Relaxed structures: Fm-3m Pt(110) on Pm-3m Sc3InN(110)

8 cells of Pt(110) on 3 of Sc3InN(110), with [001] along [1-11]; the film is strained by −2.0% and −2.0% in the plane and +3.7% along its normal. The learned potential PET-MAD placed the film on the substrate, for up to three pairs of terminations. DFT then relaxed up to 6 Å on each side of the interface, with the rest of the substrate held and the rest of the film rigid, and the same atoms of each slab alone.

The interface (In12N12Pt72Sc36), relaxed in r2SCAN+rVV10:
132
Lattice="4.453 6.2975 0 -8.9061 6.2975 0 0 0 38.4" pbc="T T F"
Sc -2.232 1.7 6.762
Sc -6.685 7.997 6.762
Sc -2.232 7.997 6.762
Sc -4.456 6.151 7.925
Sc -0.003 6.151 7.925
Sc -4.456 12.448 7.925
N -6.685 6.373 8.043
N -2.232 6.373 8.043
N 2.221 6.373 8.043
In -0.004 3.009 8.116
In -4.457 9.306 8.116
In -0.004 9.306 8.116
Sc -2.228 4.596 9.424
Sc 2.226 4.596 9.424
Sc -2.228 10.894 9.424
Sc -6.679 7.773 9.706
Sc -2.227 7.773 9.706
Sc 2.227 7.773 9.706
N -2.23 3.134 11.17
Sc -0.003 3.146 11.172
In -4.455 6.247 11.155
In -0.002 6.247 11.155
N -6.683 9.431 11.17
Sc -4.456 9.443 11.172
N -2.23 9.431 11.17
Sc -0.002 9.443 11.172
In -4.455 12.544 11.155
Sc -2.227 1.574 12.726
Sc -6.68 4.723 12.726
Sc -2.227 4.723 12.726
Sc 2.227 4.723 12.726
Sc -6.679 7.872 12.726
Sc -2.227 7.872 12.726
N -2.233 6.262 14.235
In -4.461 9.438 14.234
In -4.431 3.133 14.262
In -0.023 3.128 14.293
N -6.667 6.3 14.31
Sc -4.465 6.257 14.341
Sc 0.003 6.296 14.335
N 2.234 6.306 14.256
Sc 0.02 0.038 14.364
Sc 2.221 4.657 15.788
Sc -2.264 7.871 15.77
Sc -2.214 4.689 15.95
Sc -2.274 10.996 15.948
Sc 2.222 7.784 16.057
Sc -6.574 7.91 16.129
N -2.044 9.341 17.096
N 1.916 3.298 17.212
N -2.318 3.146 17.281
In -0.063 6.289 17.318
In -4.424 12.37 17.349
In -4.338 6.33 17.357
Sc -0.079 9.434 17.636
Sc -0.027 2.962 17.79
Sc -2.897 8.639 18.873
Sc 2.283 4.631 18.961
Sc -6.428 5.805 19.332
Sc -2.368 3.287 19.492
Pt -0.852 0.929 19.589
Pt -0.66 5.079 19.607
Pt 0.873 7.332 19.637
Pt -4.149 10.867 19.753
Pt -3.487 5.996 19.915
Pt -5.42 8.15 19.866
Pt -0.759 9.488 20.213
Pt 0.917 2.944 20.35
Pt -1.202 7.043 21.414
Pt -7.793 6.917 21.535
Pt -3.34 8.73 21.503
Pt 1.122 5.487 21.584
Pt -5.532 5.445 21.704
Pt -5.704 10.142 21.726
Pt -1.202 2.308 21.82
Pt -3.279 4.008 21.859
Pt 3.287 6.221 23.039
Pt -3.304 6.394 23.043
Pt 1.012 7.797 22.997
Pt -3.377 10.984 23.018
Pt -1.092 4.785 23.085
Pt -5.612 7.794 23.055
Pt -1.18 9.379 23.084
Pt 1.056 3.091 23.176
Pt -1.189 2.327 24.543
Pt -5.602 5.486 24.531
Pt 1.08 5.499 24.531
Pt -7.86 7.021 24.506
Pt -1.139 7.085 24.527
Pt -3.399 8.639 24.515
Pt -5.599 10.203 24.533
Pt -3.386 3.912 24.561
Pt 1.062 3.125 25.969
Pt -1.165 4.699 25.969
Pt -3.391 6.273 25.969
Pt 3.288 6.273 25.969
Pt -5.618 7.848 25.969
Pt 1.062 7.848 25.969
Pt -1.165 9.422 25.969
Pt -3.391 10.996 25.969
Pt -1.164 2.337 27.392
Pt -3.39 3.912 27.392
Pt -5.617 5.486 27.392
Pt 1.063 5.486 27.392
Pt -7.843 7.061 27.392
Pt -1.164 7.061 27.392
Pt -3.39 8.635 27.392
Pt -5.617 10.209 27.392
Pt 1.065 3.125 28.842
Pt -1.162 4.699 28.842
Pt -3.388 6.274 28.842
Pt 3.292 6.274 28.842
Pt -5.615 7.848 28.842
Pt 1.065 7.848 28.842
Pt -1.161 9.423 28.842
Pt -3.388 10.997 28.842
Pt -1.158 2.34 30.348
Pt -3.384 3.914 30.348
Pt -5.611 5.488 30.348
Pt 1.069 5.488 30.348
Pt -7.837 7.063 30.348
Pt -1.158 7.063 30.348
Pt -3.384 8.637 30.348
Pt -5.611 10.212 30.348
Pt 1.072 3.126 31.617
Pt -1.155 4.7 31.617
Pt -3.381 6.275 31.617
Pt 3.298 6.275 31.617
Pt -5.608 7.849 31.617
Pt 1.072 7.849 31.617
Pt -1.155 9.423 31.617
Pt -3.381 10.998 31.617

The strained slab of Fm-3m Pt(110) alone (Pt72), relaxed in r2SCAN+rVV10:
72
Lattice="4.453 6.2975 0 -8.9061 6.2975 0 0 0 25.6" pbc="T T F"
Pt 1.082 3.116 7.208
Pt -1.144 4.69 7.208
Pt -3.371 6.265 7.208
Pt 3.309 6.265 7.208
Pt -5.598 7.839 7.208
Pt 1.082 7.839 7.208
Pt -1.144 9.414 7.208
Pt -3.371 10.988 7.208
Pt -1.145 2.329 8.475
Pt -3.372 3.903 8.475
Pt -5.598 5.478 8.475
Pt 1.081 5.478 8.475
Pt -7.825 7.052 8.475
Pt -1.145 7.052 8.475
Pt -3.372 8.626 8.475
Pt -5.598 10.201 8.475
Pt 1.08 3.116 9.966
Pt -1.147 4.691 9.966
Pt -3.373 6.265 9.966
Pt 3.306 6.265 9.966
Pt -5.6 7.839 9.966
Pt 1.08 7.839 9.966
Pt -1.147 9.414 9.966
Pt -3.373 10.988 9.966
Pt -1.147 2.329 11.384
Pt -3.374 3.903 11.384
Pt -5.601 5.478 11.384
Pt 1.079 5.478 11.384
Pt -7.827 7.052 11.384
Pt -1.147 7.052 11.384
Pt -3.374 8.626 11.384
Pt -5.601 10.201 11.384
Pt 1.079 3.116 12.805
Pt -1.148 4.69 12.805
Pt -3.374 6.265 12.805
Pt 3.305 6.265 12.805
Pt -5.601 7.839 12.805
Pt 1.079 7.839 12.805
Pt -1.148 9.414 12.805
Pt -3.374 10.988 12.805
Pt -1.147 2.329 14.227
Pt -3.373 3.903 14.227
Pt -5.6 5.478 14.227
Pt 1.08 5.478 14.227
Pt -7.826 7.052 14.227
Pt -1.147 7.052 14.227
Pt -3.373 8.626 14.227
Pt -5.6 10.201 14.227
Pt 1.082 3.117 15.677
Pt -1.145 4.691 15.677
Pt -3.371 6.265 15.677
Pt 3.308 6.265 15.677
Pt -5.598 7.84 15.677
Pt 1.082 7.84 15.677
Pt -1.145 9.414 15.677
Pt -3.371 10.989 15.677
Pt -1.141 2.331 17.183
Pt -3.368 3.906 17.183
Pt -5.594 5.48 17.183
Pt 1.085 5.48 17.183
Pt -7.82 7.054 17.183
Pt -1.141 7.054 17.183
Pt -3.368 8.629 17.183
Pt -5.594 10.203 17.183
Pt 1.089 3.117 18.453
Pt -1.138 4.692 18.453
Pt -3.365 6.266 18.453
Pt 3.315 6.266 18.453
Pt -5.591 7.841 18.453
Pt 1.089 7.841 18.453
Pt -1.138 9.415 18.453
Pt -3.365 10.989 18.453
